Fr2RbBiH2F4 (I4/mmm)

This crystal was derived from Fr2RbBiF6 (Fm-3m; itself a constructed crystal) by replacing 33.3% of the F by H in an ordered pattern.

HSE06: hybrid DFT (our DFT code), gave the structure
r2SCAN: meta-GGA DFT (our DFT code), relaxed for itself
PET-MAD-S 1.6: machine-learned potential, relaxed for itself
LAK: meta-GGA DFT (VASP), at the HSE06 geometry

Computing times, on virtual CPUs of a shared Intel Xeon server
Method | k-points | One run
HSE06 (our DFT code) | 3×3×3 | 1.6 min on 2 CPUs
r2SCAN (our DFT code) | 5×5×5 | 82 s on 1 CPU
LAK (VASP) | 5×5×5 | not given
HSE12 (our DFT code) | 3×3×3 | 2.5 min on 1 CPU
PET-MAD-S 1.6 | n/a | 1 s on 1 CPU
One run is the wall time to compute the 10-atom cell from scratch, at fixed geometry with those k-points, plus any analysis of its bands, orbitals and charges, which differs between methods. Semilocal runs correct the energies, forces and stresses of HSE06 (our DFT code) and HSE12 (our DFT code) for a coarse k-mesh, and a single run's time leaves them out.

Spin-orbit coupling is left out of the properties listed below, though the crystal holds Bi.

Property | Method and value
Band gap (eV) | HSE06 gives 3.11, r2SCAN gives 2.58, LAK gives 2.57
Formation energy (eV/atom) | HSE06 gives −1.724, r2SCAN gives −1.849, PET-MAD-S 1.6 gives −1.866
Volume per atom (Å³) | HSE06 gives 24.49, r2SCAN gives 23.89, PET-MAD-S 1.6 gives 24.22
Harmonic-mean electron mass (m_e) | r2SCAN gives 0.827
Harmonic-mean hole mass (m_e) | r2SCAN gives 0.84

In HSE06 the gap is indirect.

At 0 K, HSE06 finds it unstable, with imaginary vibration at the zone centre (down to 74i cm⁻¹).

data_Fr2RbBiH2F4
_symmetry_space_group_name_H-M 'I4/mmm'
_symmetry_Int_Tables_number 139
_cell_length_a 7.038
_cell_length_b 7.038
_cell_length_c 9.889
_cell_angle_alpha 90
_cell_angle_beta 90
_cell_angle_gamma 90
loop_
_atom_site_label
_atom_site_fract_x
_atom_site_fract_y
_atom_site_fract_z
F1 0.2716 0.2716 0
H1 0 0 0.2781
Rb1 0 0 0
Bi1 0 0 0.5
Fr1 0 0.5 0.25

Rb has 4 F at 2.70 and 2 H at 2.75 Å; Bi has 4 F at 2.27 and 2 H at 2.19 Å.